Relaxed structures from a DFT study of the reaction N-Zr(NMe2)3* + NH3 → N-Zr(NH2)(NMe2)2* + HNMe2 (co-reactant's ligand exchange; following N-H* + Zr(NMe2)4 → N-Zr(NMe2)3* + HNMe2; the grafted Zr is bonded to one NH and one NH2 of the surface) on β-Si3N4(0001) with 6.0 NH2 and 6.0 NH per nm²

They can include metastable forms and reference structures, such as a clean host or a free molecule. Learned potentials proposed many of the starting structures, and made any amorphous part.

A slab (C6H65N73Si45Zr), relaxed in r2SCAN+rVV10 with the first 60 atoms held:
190
Lattice="13.1581 0 0 -6.5791 11.3953 0 0 0 27.5" pbc="T T F"
H 10.907 0.976 6
H 6.859 1.361 6
H 1.971 1.461 6
H 4.328 4.775 6
H 0.28 5.159 6
H 8.55 5.26 6
H -2.251 8.573 6
H 6.859 8.958 6
H 1.971 9.058 6
H 4.546 1.866 6.36
H -0.657 2.727 6.36
H 9.269 3.005 6.359
H -2.033 5.664 6.36
H 5.922 6.525 6.36
H 2.689 6.803 6.359
H 4.546 9.463 6.36
H -0.657 10.323 6.36
H -3.89 10.602 6.359
N 8.772 0 7.197
Si 10.487 0.212 7.197
Si 7.731 1.379 7.197
Si 1.52 2.207 7.197
N -0.203 2.392 7.197
N 4.609 2.426 7.197
N 8.752 2.779 7.197
N 2.193 3.798 7.197
Si 3.908 4.011 7.197
Si 1.152 5.177 7.197
Si 8.099 6.006 7.197
N -1.97 6.225 7.197
N 6.376 6.191 7.197
N 2.173 6.577 7.197
N -4.386 7.597 7.197
Si -2.672 7.809 7.197
Si 7.731 8.975 7.197
Si 1.52 9.804 7.197
N -0.203 9.989 7.197
N 4.609 10.023 7.197
N -4.406 10.375 7.197
N 4.386 0 8.649
N 10.985 1.02 8.649
N 1.97 1.372 8.649
N 6.783 1.406 8.649
Si 5.059 1.591 8.649
Si -1.152 2.42 8.649
Si 9.251 3.586 8.649
N -2.193 3.799 8.649
N 4.406 4.818 8.649
N 0.203 5.205 8.649
N 8.549 5.171 8.649
Si -1.52 5.389 8.649
Si 5.427 6.218 8.649
Si 2.672 7.384 8.649
N 4.386 7.597 8.649
N -2.173 8.617 8.649
N 1.97 8.969 8.649
N 6.782 9.003 8.649
Si 5.059 9.188 8.649
Si -1.152 10.017 8.649
Si -3.908 11.183 8.649
N 8.772 0.001 10.134
Si 10.493 0.2 10.099
Si 7.736 1.391 10.103
Si 1.506 2.209 10.102
N -0.221 2.394 10.096
N 4.617 2.412 10.094
N 8.761 2.792 10.097
N 2.191 3.799 10.13
Si 3.912 3.998 10.103
Si 1.157 5.189 10.11
Si 8.084 6.007 10.1
N -1.962 6.211 10.095
N 6.36 6.187 10.095
N 2.179 6.591 10.092
N -4.386 7.597 10.131
Si -2.665 7.797 10.101
Si 7.739 8.988 10.101
Si 1.506 9.804 10.101
N -0.219 9.991 10.093
N 4.618 10.011 10.093
N -4.399 10.389 10.094
Si 5.076 9.174 11.547
N 4.383 0.002 11.644
N 10.992 1.004 11.557
N 1.944 1.375 11.557
N 6.795 1.424 11.559
Si 5.071 1.589 11.558
Si -1.163 2.414 11.556
Si 9.246 3.605 11.555
N 4.412 4.793 11.558
N 0.22 5.226 11.57
N 8.531 5.176 11.558
Si -1.496 5.39 11.556
Si 5.412 6.198 11.556
Si 2.668 7.399 11.551
N 4.389 7.591 11.637
N -2.169 8.602 11.553
N 1.952 8.974 11.555
N 6.795 9.018 11.556
Si -1.166 10.009 11.552
Si -3.915 11.201 11.556
N -2.194 3.803 11.658
N -0.164 2.431 12.941
N 4.553 2.446 12.94
N 8.752 2.727 12.94
N 6.418 6.215 12.939
N -2.036 6.257 12.928
N 2.194 6.523 12.93
N -0.16 10.026 12.93
N 4.548 10.029 12.927
N -4.402 10.32 12.936
Si 10.475 0.208 13.003
Si 7.719 1.363 13.024
Si 1.536 2.211 13.024
Si 3.889 4.02 13.025
Si 8.111 6.017 13.011
Si -2.688 7.836 13.017
Si 7.719 8.965 13.022
Si 1.532 9.807 13.016
Si 1.147 5.176 13.059
N 8.774 0.004 13.187
N 2.185 3.8 13.18
N 8.767 7.601 13.186
H 4.136 1.819 13.628
H 9.488 2.71 13.64
H -0.502 3.102 13.627
H -2.453 5.629 13.611
H 2.954 6.483 13.608
H 6.07 6.883 13.626
H 4.123 9.396 13.603
H -3.652 10.282 13.625
H -0.505 10.693 13.619
H -0.485 6.009 14.343
N 11.001 1.033 14.45
N 6.725 1.297 14.43
N 2.071 1.379 14.434
N 4.331 4.911 14.431
N 8.65 5.179 14.445
N -2.238 8.727 14.425
N 6.718 8.894 14.429
N 2.078 8.972 14.422
H 1.776 0.416 14.526
H 12.014 1.107 14.5
N 0.209 5.267 14.492
H 1.757 8.022 14.542
H -1.255 8.926 14.549
H 6.034 2.017 14.575
H 8.246 4.256 14.561
H 5.304 5.108 14.603
H 6.035 9.628 14.552
H 10.666 0.533 15.267
H 7.19 1.034 15.287
H 1.843 1.905 15.273
H 11.049 2.826 15.334
H 3.837 4.654 15.274
H 8.481 5.736 15.276
H -2.644 8.379 15.283
H 7.216 8.708 15.288
H 2.006 9.491 15.286
H 10.534 4.378 15.406
H 2.77 6.698 15.775
N -2.074 3.678 15.909
Zr 0.087 4.747 16.504
H 10.535 3.474 16.739
H 0.26 0.754 16.821
C 2.745 6.653 16.861
H -0.344 7.663 16.897
H 11.998 1.776 17.068
N 0.684 2.808 17.14
H 3.753 6.351 17.198
H 2.587 7.676 17.245
H 2.454 1.635 17.253
N 1.73 5.744 17.32
C -0.125 1.63 17.373
H -2.018 7.906 17.419
H 2.687 3.381 17.461
N -1.309 5.914 17.555
C -1.093 7.342 17.627
C 2.015 2.552 17.678
H -3.339 5.886 18.195
H -0.13 1.345 18.438
C -2.339 5.508 18.476
H -2.404 4.419 18.554
H -0.747 7.664 18.623
H 1.99 2.405 18.77
C 1.755 5.653 18.767
H 0.961 4.994 19.138
H 2.711 5.249 19.137
H 1.613 6.638 19.24
H -2.143 5.878 19.496

A slab (C6H65N73Si45Zr), relaxed in r2SCAN+rVV10 with the first 60 atoms held:
190
Lattice="13.1581 0 0 -6.5791 11.3953 0 0 0 27.5" pbc="T T F"
H 10.907 0.976 6
H 6.859 1.361 6
H 1.971 1.461 6
H 4.328 4.775 6
H 0.28 5.159 6
H 8.55 5.26 6
H -2.251 8.573 6
H 6.859 8.958 6
H 1.971 9.058 6
H 4.546 1.866 6.36
H -0.657 2.727 6.36
H 9.269 3.005 6.359
H -2.033 5.664 6.36
H 5.922 6.525 6.36
H 2.689 6.803 6.359
H 4.546 9.463 6.36
H -0.657 10.323 6.36
H -3.89 10.602 6.359
N 8.772 0 7.197
Si 10.487 0.212 7.197
Si 7.731 1.379 7.197
Si 1.52 2.207 7.197
N -0.203 2.392 7.197
N 4.609 2.426 7.197
N 8.752 2.779 7.197
N 2.193 3.798 7.197
Si 3.908 4.011 7.197
Si 1.152 5.177 7.197
Si 8.099 6.006 7.197
N -1.97 6.225 7.197
N 6.376 6.191 7.197
N 2.173 6.577 7.197
N -4.386 7.597 7.197
Si -2.672 7.809 7.197
Si 7.731 8.975 7.197
Si 1.52 9.804 7.197
N -0.203 9.989 7.197
N 4.609 10.023 7.197
N -4.406 10.375 7.197
N 4.386 0 8.649
N 10.985 1.02 8.649
N 1.97 1.372 8.649
N 6.783 1.406 8.649
Si 5.059 1.591 8.649
Si -1.152 2.42 8.649
Si 9.251 3.586 8.649
N -2.193 3.799 8.649
N 4.406 4.818 8.649
N 0.203 5.205 8.649
N 8.549 5.171 8.649
Si -1.52 5.389 8.649
Si 5.427 6.218 8.649
Si 2.672 7.384 8.649
N 4.386 7.597 8.649
N -2.173 8.617 8.649
N 1.97 8.969 8.649
N 6.782 9.003 8.649
Si 5.059 9.188 8.649
Si -1.152 10.017 8.649
Si -3.908 11.183 8.649
Si 10.491 0.195 10.099
Si 7.738 1.389 10.1
Si 1.511 2.213 10.101
N -0.215 2.385 10.088
N 4.615 2.411 10.098
N 8.754 2.794 10.092
N 2.194 3.801 10.127
Si 3.914 4.001 10.101
Si 1.16 5.193 10.102
Si 8.084 6.01 10.1
N -1.962 6.213 10.091
N 6.36 6.194 10.094
N 2.182 6.594 10.097
N -4.386 7.6 10.129
Si -2.666 7.797 10.102
Si 7.736 8.988 10.106
Si 1.505 9.803 10.103
N -0.221 9.988 10.098
N 4.618 10.007 10.096
N -4.401 10.394 10.103
N 2.191 11.394 10.127
N 10.983 0.999 11.549
Si -1.174 2.403 11.536
Si 9.247 3.61 11.546
N 0.218 5.218 11.549
Si -1.498 5.379 11.546
N 1.964 1.393 11.567
N 6.795 1.413 11.558
Si 5.074 1.583 11.556
N 10.964 3.796 11.627
N 4.416 4.8 11.551
N 8.531 5.181 11.554
Si 5.417 6.208 11.557
Si 2.663 7.4 11.564
N -2.171 8.599 11.561
N 1.952 8.977 11.559
N 6.799 9.013 11.562
Si 5.078 9.183 11.561
Si -1.166 10.003 11.558
Si -3.918 11.206 11.566
N 4.384 7.597 11.654
N -2.195 11.393 11.658
N -0.178 2.414 12.916
N 4.569 2.454 12.937
N 8.764 2.733 12.927
N -2.03 6.23 12.923
N 6.427 6.224 12.935
N 2.154 6.537 12.948
N -0.156 10.012 12.939
N 4.569 10.054 12.941
Si 10.482 0.23 13.02
Si 7.741 1.371 13.007
Si 1.512 2.243 13.01
Si 3.913 4.036 13.023
Si 1.124 5.171 13.038
Si 8.119 6.016 13.019
Si -2.678 7.806 13.015
Si 7.721 8.972 13.035
Si 1.541 9.805 13.026
N -4.442 10.36 12.953
N 8.772 0.002 13.179
N 2.207 3.813 13.168
N -4.383 7.609 13.186
H 9.525 2.678 13.604
H -0.534 3.098 13.583
H -2.449 5.6 13.606
H 2.906 6.486 13.636
H 6.077 6.886 13.626
H 4.163 9.424 13.632
H 4.395 1.842 13.726
H -3.822 10.497 13.744
H -0.525 10.626 13.658
N 10.876 1.136 14.429
N 4.347 4.915 14.424
N 8.688 5.185 14.424
N 6.729 8.894 14.445
N 2.095 8.985 14.438
N 6.782 1.397 14.466
N 0.221 4.985 14.467
N -2.152 8.604 14.469
H -1.142 8.66 14.542
N 1.733 1.596 14.626
H 6.283 2.268 14.609
H 8.394 4.228 14.555
H 5.318 5.143 14.573
H -0.571 5.603 14.584
H 1.805 8.03 14.589
H 6.062 9.635 14.599
H 11.813 1.425 14.669
H 1.111 0.804 14.772
H 2.662 1.243 14.894
H -2.33 10.449 15.168
H 5.121 0.433 15.296
H 10.36 0.867 15.254
H 7.37 1.219 15.274
H 3.879 4.584 15.268
H 8.625 5.712 15.284
H -2.51 8.117 15.284
H 7.216 8.65 15.296
H 2.071 9.523 15.292
N 4.212 0.019 15.512
Zr 0.966 3.779 16.042
H 0.032 6.941 16.023
H -2.428 11.358 16.523
N -0.36 2.381 16.849
H 4.676 2.751 16.808
H 12.562 0.273 16.94
H -2.005 3.684 16.872
N 2.883 3.893 16.934
H 3.182 1.819 16.955
H 10.724 1.97 16.992
H 1.068 0.854 17.108
C -0.035 6.685 17.08
H 4.48 5.265 17.224
C 3.674 2.736 17.279
C 11.465 2.727 17.293
N 0.275 5.296 17.299
H 2.853 5.963 17.29
C 0.028 1.084 17.356
H -1.05 6.94 17.436
C 3.442 5.082 17.548
H 0.655 7.35 17.629
H 3.836 2.666 18.367
H 11.408 2.801 18.391
H -0.069 1.028 18.453
H 3.466 4.993 18.645
C 0.239 5.007 18.719
H 0.488 3.96 18.913
H -0.757 5.201 19.149
H 0.956 5.629 19.278

A slab (C6H65N73Si45Zr), relaxed in r2SCAN+rVV10 with the first 60 atoms held:
190
Lattice="13.1581 0 0 -6.5791 11.3953 0 0 0 27.5" pbc="T T F"
H 10.907 0.976 6
H 6.859 1.361 6
H 1.971 1.461 6
H 4.328 4.775 6
H 0.28 5.159 6
H 8.55 5.26 6
H -2.251 8.573 6
H 6.859 8.958 6
H 1.971 9.058 6
H 4.546 1.866 6.36
H -0.657 2.727 6.36
H 9.269 3.005 6.359
H -2.033 5.664 6.36
H 5.922 6.525 6.36
H 2.689 6.803 6.359
H 4.546 9.463 6.36
H -0.657 10.323 6.36
H -3.89 10.602 6.359
N 8.772 0 7.197
Si 10.487 0.212 7.197
Si 7.731 1.379 7.197
Si 1.52 2.207 7.197
N -0.203 2.392 7.197
N 4.609 2.426 7.197
N 8.752 2.779 7.197
N 2.193 3.798 7.197
Si 3.908 4.011 7.197
Si 1.152 5.177 7.197
Si 8.099 6.006 7.197
N -1.97 6.225 7.197
N 6.376 6.191 7.197
N 2.173 6.577 7.197
N -4.386 7.597 7.197
Si -2.672 7.809 7.197
Si 7.731 8.975 7.197
Si 1.52 9.804 7.197
N -0.203 9.989 7.197
N 4.609 10.023 7.197
N -4.406 10.375 7.197
N 4.386 0 8.649
N 10.985 1.02 8.649
N 1.97 1.372 8.649
N 6.783 1.406 8.649
Si 5.059 1.591 8.649
Si -1.152 2.42 8.649
Si 9.251 3.586 8.649
N -2.193 3.799 8.649
N 4.406 4.818 8.649
N 0.203 5.205 8.649
N 8.549 5.171 8.649
Si -1.52 5.389 8.649
Si 5.427 6.218 8.649
Si 2.672 7.384 8.649
N 4.386 7.597 8.649
N -2.173 8.617 8.649
N 1.97 8.969 8.649
N 6.782 9.003 8.649
Si 5.059 9.188 8.649
Si -1.152 10.017 8.649
Si -3.908 11.183 8.649
Si 10.492 0.196 10.099
Si 7.743 1.389 10.099
Si 1.506 2.213 10.091
N -0.22 2.39 10.092
N 4.613 2.415 10.095
N 8.757 2.797 10.097
N 2.19 3.802 10.13
Si 3.91 4.003 10.099
Si 1.156 5.194 10.107
Si 8.085 6.01 10.102
N -1.959 6.21 10.098
N 6.358 6.191 10.099
N 2.181 6.594 10.099
N -4.387 7.597 10.121
Si -2.667 7.794 10.102
Si 7.736 8.986 10.109
Si 1.507 9.803 10.101
N -0.217 9.982 10.093
N 4.62 10.009 10.097
N -4.4 10.39 10.093
N 2.193 11.393 10.124
N 10.972 1.009 11.549
N 1.969 1.385 11.541
Si 5.08 1.568 11.537
Si -1.178 2.408 11.542
Si -3.904 11.199 11.548
N 6.798 1.408 11.552
Si 9.241 3.614 11.557
N 4.396 4.809 11.553
N 0.221 5.214 11.563
N 8.527 5.186 11.561
Si -1.498 5.392 11.566
Si 5.412 6.212 11.558
Si 2.666 7.403 11.563
N -2.175 8.595 11.556
N 1.953 8.977 11.559
N 6.806 9.021 11.568
Si 5.089 9.19 11.563
Si -1.165 9.991 11.55
N -2.186 11.384 11.628
N -2.196 3.804 11.653
N 4.385 7.602 11.661
N -0.166 2.395 12.918
N 4.564 2.435 12.909
N 8.738 2.742 12.94
N 6.416 6.212 12.944
N -2.004 6.261 12.948
N 2.161 6.533 12.95
N -0.16 10.008 12.932
N 4.561 10.068 12.928
N -4.406 10.368 12.942
Si 10.473 0.238 13.021
Si 7.726 1.37 13.013
Si 1.525 2.225 12.977
Si 3.918 4.009 13.011
Si 8.116 6.026 13.027
Si -2.687 7.828 13.028
Si 1.535 9.811 13.017
Si 1.126 5.17 13.054
Si 7.734 8.998 13.059
N 8.763 0.004 13.18
N 2.209 3.799 13.191
N -4.394 7.612 13.165
H 9.496 2.69 13.621
H -0.522 3.057 13.607
H -2.39 5.634 13.652
H 2.888 6.528 13.66
H 5.988 6.732 13.705
H 4.268 9.449 13.677
H -3.679 10.348 13.655
H -0.562 10.593 13.658
H 4.711 1.908 13.759
N 10.867 1.139 14.431
N 8.67 5.207 14.442
N -2.261 8.729 14.44
N 6.741 1.36 14.454
N 4.417 4.79 14.462
N 0.281 4.973 14.512
N 2.049 8.982 14.456
N 6.902 9.173 14.541
H 6.293 9.983 14.548
N 1.82 1.544 14.568
H 8.396 4.248 14.588
H 5.417 4.913 14.56
H 1.667 8.051 14.567
H 1.37 0.642 14.708
H 11.804 1.415 14.687
H -0.467 5.621 14.722
H -1.281 8.808 14.671
H 2.806 1.404 14.763
H 6.395 2.263 14.753
H 6.377 8.419 14.98
H 7.209 0.922 15.237
H 10.33 0.888 15.247
H 4.024 4.297 15.269
H 8.626 5.748 15.295
H -2.808 8.481 15.254
H 1.879 9.526 15.294
H 4.361 6.601 15.544
H 3.879 8.155 15.515
N 4.64 7.545 15.808
Zr 1.134 3.657 15.974
H 0.634 6.878 16.142
H 4.714 2.029 16.536
H 3.137 1.241 16.739
N -0.322 2.395 16.739
H -1.768 3.919 16.725
H 4.681 7.581 16.82
H 12.313 0.343 16.877
H 10.723 2.288 16.855
N 3.067 3.353 16.864
H 0.882 0.69 17.013
C 3.743 2.088 17.065
C -1.599 2.933 17.162
H 4.836 4.488 17.234
C 0.625 6.602 17.197
C -0.111 1.067 17.269
N 0.754 5.176 17.35
H 3.301 5.349 17.475
C 3.793 4.382 17.586
H -0.311 6.979 17.644
H 1.447 7.148 17.696
H 3.963 1.922 18.131
H -1.654 3.033 18.257
H -0.198 1.049 18.367
H 3.856 4.148 18.66
C 0.72 4.823 18.755
H 0.81 3.742 18.888
H -0.221 5.146 19.229
H 1.539 5.296 19.319

A slab (C6H65N73Si45Zr), relaxed in r2SCAN+rVV10 with the first 60 atoms held:
190
Lattice="13.1581 0 0 -6.5791 11.3953 0 0 0 27.5" pbc="T T F"
H 10.907 0.976 6
H 6.859 1.361 6
H 1.971 1.461 6
H 4.328 4.775 6
H 0.28 5.159 6
H 8.55 5.26 6
H -2.251 8.573 6
H 6.859 8.958 6
H 1.971 9.058 6
H 4.546 1.866 6.36
H -0.657 2.727 6.36
H 9.268 3.005 6.359
H -2.033 5.664 6.36
H 5.922 6.525 6.36
H 2.69 6.803 6.359
H 4.546 9.463 6.36
H -0.657 10.323 6.36
H -3.89 10.602 6.359
N 8.772 0 7.197
Si 10.487 0.212 7.197
Si 7.731 1.378 7.197
Si 1.52 2.207 7.197
N -0.203 2.392 7.197
N 4.609 2.426 7.197
N 8.752 2.779 7.197
N 2.193 3.798 7.197
Si 3.908 4.011 7.197
Si 1.152 5.177 7.197
Si 8.099 6.006 7.197
N -1.97 6.225 7.197
N 6.376 6.19 7.197
N 2.173 6.577 7.197
N -4.386 7.597 7.197
Si -2.672 7.809 7.197
Si 7.731 8.975 7.197
Si 1.52 9.804 7.197
N -0.203 9.989 7.197
N 4.609 10.023 7.197
N -4.406 10.375 7.197
N 4.386 0 8.649
N 10.985 1.02 8.649
N 1.97 1.372 8.649
N 6.782 1.406 8.649
Si 5.059 1.591 8.649
Si -1.152 2.42 8.649
Si 9.251 3.586 8.649
N -2.193 3.798 8.649
N 4.406 4.818 8.649
N 0.203 5.205 8.649
N 8.549 5.171 8.649
Si -1.52 5.39 8.649
Si 5.427 6.218 8.649
Si 2.672 7.384 8.649
N 4.386 7.597 8.649
N -2.173 8.617 8.649
N 1.97 8.969 8.649
N 6.782 9.003 8.649
Si 5.059 9.188 8.649
Si -1.152 10.017 8.649
Si -3.908 11.183 8.649
N 8.773 0 10.132
Si 10.493 0.201 10.099
Si 7.737 1.39 10.102
Si 1.507 2.21 10.1
N -0.22 2.392 10.096
N 4.616 2.413 10.093
N 8.762 2.792 10.097
N 2.19 3.8 10.126
Si 3.911 3.999 10.101
Si 1.156 5.191 10.11
Si 8.084 6.007 10.101
N -1.965 6.21 10.095
N 6.361 6.191 10.096
N 2.179 6.592 10.095
N -4.387 7.597 10.134
Si -2.666 7.797 10.101
Si 7.737 8.988 10.103
Si 1.506 9.804 10.102
N -0.219 9.99 10.095
N 4.617 10.011 10.094
N -4.398 10.388 10.095
N 1.953 1.376 11.55
N 4.41 4.801 11.549
N 4.385 0.004 11.65
N 10.99 1.006 11.556
N 6.795 1.422 11.555
Si 5.074 1.593 11.557
Si -1.156 2.408 11.56
Si 9.249 3.601 11.557
N 0.217 5.226 11.567
N 8.534 5.175 11.559
Si -1.498 5.388 11.557
Si 5.41 6.203 11.555
Si 2.662 7.396 11.56
N 4.383 7.595 11.647
N -2.17 8.602 11.552
N 1.951 8.973 11.556
N 6.79 9.018 11.557
Si 5.07 9.179 11.554
Si -1.166 10.009 11.555
Si -3.913 11.2 11.555
N -2.19 3.798 11.665
N -0.148 2.412 12.948
N 4.58 2.466 12.937
N 8.751 2.726 12.943
N 6.416 6.21 12.939
N -2.047 6.252 12.934
N 2.173 6.529 12.944
N -0.162 10.016 12.937
N 4.549 10.042 12.935
N -4.412 10.326 12.937
Si 10.46 0.218 13.001
Si 7.714 1.363 13.023
Si 1.559 2.215 13.013
Si 3.9 4.034 13.021
Si 8.107 6.018 13.01
Si -2.692 7.838 13.015
Si 7.713 8.967 13.022
Si 1.53 9.803 13.017
Si 1.14 5.166 13.059
N 8.763 0.001 13.18
N 2.197 3.803 13.157
N 8.763 7.603 13.185
H 4.163 1.836 13.624
H 9.501 2.678 13.63
H -0.455 3.14 13.596
H -2.518 5.622 13.581
H 2.932 6.488 13.624
H 6.06 6.865 13.634
H 4.115 9.408 13.607
H -3.658 10.287 13.622
H -0.508 10.683 13.625
H -0.641 5.733 14.31
N 10.957 1.098 14.423
H 11.961 1.246 14.41
N 6.722 1.294 14.433
N 2.152 1.4 14.413
N 4.293 4.925 14.432
N 8.648 5.178 14.447
N -2.254 8.747 14.415
N 6.715 8.894 14.431
N 2.098 8.976 14.421
H 8.269 4.24 14.526
N 0.17 5.127 14.465
H 1.803 8.017 14.539
H 1.848 0.457 14.6
H 6.048 2.03 14.583
H -1.271 8.919 14.569
H 6.032 9.628 14.554
H 5.248 5.111 14.69
H 3.672 4.79 15.223
H 10.697 0.597 15.267
H 7.205 1.045 15.284
H 2.196 1.957 15.256
H 8.41 5.712 15.276
H -2.706 8.442 15.265
H 7.214 8.707 15.29
H 2.018 9.496 15.284
H 10.486 4.437 15.55
H 11.114 2.949 15.579
H 0.007 1.375 15.949
N -2.02 3.846 16.071
H -2.112 6.481 16.349
H 3.543 6.742 16.341
Zr 0.321 4.639 16.508
H 1.829 7.137 16.559
C 0.095 1.435 17.033
H 10.717 3.683 16.981
N 2.304 5.142 17.019
C 2.657 6.549 16.967
H 0.868 0.708 17.333
H 4.318 4.515 17.264
N 0.423 2.773 17.449
C -1.786 6.758 17.355
H -1.652 7.852 17.362
H 12.304 1.083 17.478
H 3.08 3.324 17.705
C 3.32 4.388 17.717
N -0.566 6.075 17.717
H 2.875 6.949 17.971
H -2.613 6.534 18.052
H 3.418 4.706 18.769
C 0.612 2.823 18.886
C -0.073 6.542 18.993
H 0.083 7.633 18.99
H 1.435 2.169 19.214
H 0.854 3.836 19.216
H 0.884 6.075 19.232
H -0.291 2.503 19.43
H -0.775 6.321 19.813

A slab (C4H58N72Si45Zr), relaxed in r2SCAN+rVV10 with the first 60 atoms held:
180
Lattice="13.1581 0 0 -6.5791 11.3953 0 0 0 27.5" pbc="T T F"
H 10.907 0.976 6
H 6.859 1.361 6
H 1.971 1.461 6
H 4.328 4.775 6
H 0.28 5.159 6
H 8.55 5.26 6
H -2.251 8.573 6
H 6.859 8.958 6
H 1.971 9.058 6
H 4.546 1.866 6.36
H -0.657 2.727 6.36
H 9.269 3.005 6.359
H -2.033 5.664 6.36
H 5.922 6.525 6.36
H 2.689 6.803 6.359
H 4.546 9.463 6.36
H -0.657 10.323 6.36
H -3.89 10.602 6.359
N 8.772 0 7.197
Si 10.487 0.212 7.197
Si 7.731 1.379 7.197
Si 1.52 2.207 7.197
N -0.203 2.392 7.197
N 4.609 2.426 7.197
N 8.752 2.779 7.197
N 2.193 3.798 7.197
Si 3.908 4.011 7.197
Si 1.152 5.177 7.197
Si 8.099 6.006 7.197
N -1.97 6.225 7.197
N 6.376 6.191 7.197
N 2.173 6.577 7.197
N -4.386 7.597 7.197
Si -2.672 7.809 7.197
Si 7.731 8.975 7.197
Si 1.52 9.804 7.197
N -0.203 9.989 7.197
N 4.609 10.023 7.197
N -4.406 10.375 7.197
N 4.386 0 8.649
N 10.985 1.02 8.649
N 1.97 1.372 8.649
N 6.783 1.406 8.649
Si 5.059 1.591 8.649
Si -1.152 2.42 8.649
Si 9.251 3.586 8.649
N -2.193 3.799 8.649
N 4.406 4.818 8.649
N 0.203 5.205 8.649
N 8.549 5.171 8.649
Si -1.52 5.389 8.649
Si 5.427 6.218 8.649
Si 2.672 7.384 8.649
N 4.386 7.597 8.649
N -2.173 8.617 8.649
N 1.97 8.969 8.649
N 6.782 9.003 8.649
Si 5.059 9.188 8.649
Si -1.152 10.017 8.649
Si -3.908 11.183 8.649
Si 10.491 0.198 10.099
Si 7.74 1.389 10.101
Si 1.507 2.213 10.092
N -0.218 2.389 10.09
N 4.614 2.413 10.098
N 8.757 2.795 10.096
N 2.193 3.8 10.133
Si 3.913 4.003 10.102
Si 1.158 5.192 10.108
Si 8.085 6.009 10.101
N -1.957 6.212 10.099
N 6.36 6.191 10.093
N 2.18 6.593 10.096
N -4.386 7.598 10.129
Si -2.664 7.796 10.103
Si 7.738 8.987 10.103
Si 1.507 9.803 10.102
N -0.218 9.988 10.094
N 4.619 10.01 10.095
N -4.397 10.39 10.096
N 2.193 11.394 10.126
N 1.964 1.378 11.544
Si -1.175 2.409 11.541
N 10.981 1.005 11.551
N 6.797 1.408 11.555
Si 5.078 1.581 11.55
Si 9.245 3.61 11.555
N -2.194 3.803 11.649
N 4.404 4.808 11.553
N 0.224 5.209 11.563
N 8.536 5.183 11.556
Si -1.493 5.389 11.565
Si 5.417 6.212 11.555
Si 2.665 7.399 11.562
N -2.171 8.601 11.557
N 1.952 8.975 11.558
N 6.798 9.026 11.56
Si 5.077 9.187 11.559
Si -1.161 10 11.554
Si -3.907 11.195 11.557
N -2.19 11.391 11.649
N 4.386 7.601 11.651
N -0.166 2.41 12.916
N 4.571 2.461 12.924
N 8.744 2.736 12.936
N 6.434 6.239 12.927
N -1.993 6.261 12.947
N 2.166 6.529 12.944
N -0.156 10.013 12.936
N 4.565 10.057 12.938
Si 10.477 0.234 13.02
Si 7.729 1.365 13.014
Si 1.525 2.223 12.976
Si 3.92 4.04 13.031
Si 8.128 6.021 13.019
Si -2.67 7.827 13.027
Si 7.727 8.973 13.026
Si 1.539 9.803 13.023
N -4.412 10.348 12.952
Si 1.129 5.173 13.059
N 8.769 0 13.18
N 2.208 3.792 13.203
N -4.377 7.612 13.183
H 9.5 2.688 13.62
H -0.518 3.083 13.596
H 2.911 6.496 13.64
H 6.093 6.917 13.608
H 4.155 9.425 13.625
H -3.664 10.3 13.643
H -0.535 10.632 13.646
H -2.354 5.634 13.663
H 4.63 1.901 13.763
N 10.877 1.138 14.428
N 4.378 4.929 14.422
N 8.686 5.191 14.428
N -2.236 8.734 14.438
N 6.727 8.898 14.432
N 2.095 8.979 14.433
N 6.742 1.351 14.453
N 0.304 4.988 14.527
H 5.349 5.203 14.478
N 1.76 1.498 14.558
H 8.382 4.239 14.567
H 1.775 8.034 14.59
H -1.247 8.862 14.603
H 6.049 9.632 14.576
H 1.225 0.641 14.661
H 11.818 1.419 14.664
H 6.358 2.248 14.724
H 2.714 1.273 14.817
H -0.378 5.688 14.791
H 7.231 0.953 15.245
H 10.361 0.872 15.254
H 4.055 4.484 15.285
H 8.628 5.726 15.284
H -2.694 8.404 15.277
H 7.205 8.659 15.288
H 2.086 9.519 15.286
Zr 1.193 3.616 15.933
H 2.216 6.323 16.22
H 3.823 2.382 16.254
N 3.172 3.101 16.547
H -1.644 4.095 16.589
N -0.322 2.471 16.743
H 10.715 2.524 16.686
H 12.195 0.462 16.97
C -1.586 3.107 17.054
H 0.78 0.738 17.155
C 1.944 6.202 17.273
C -0.205 1.167 17.352
H 3.558 3.526 17.382
N 1.192 4.985 17.478
H 1.368 7.094 17.573
H 2.882 6.213 17.854
H -1.72 3.238 18.139
H -0.334 1.213 18.445
C 0.9 4.774 18.873
H 0.354 3.84 19.012
H 0.295 5.593 19.293
H 1.82 4.717 19.481
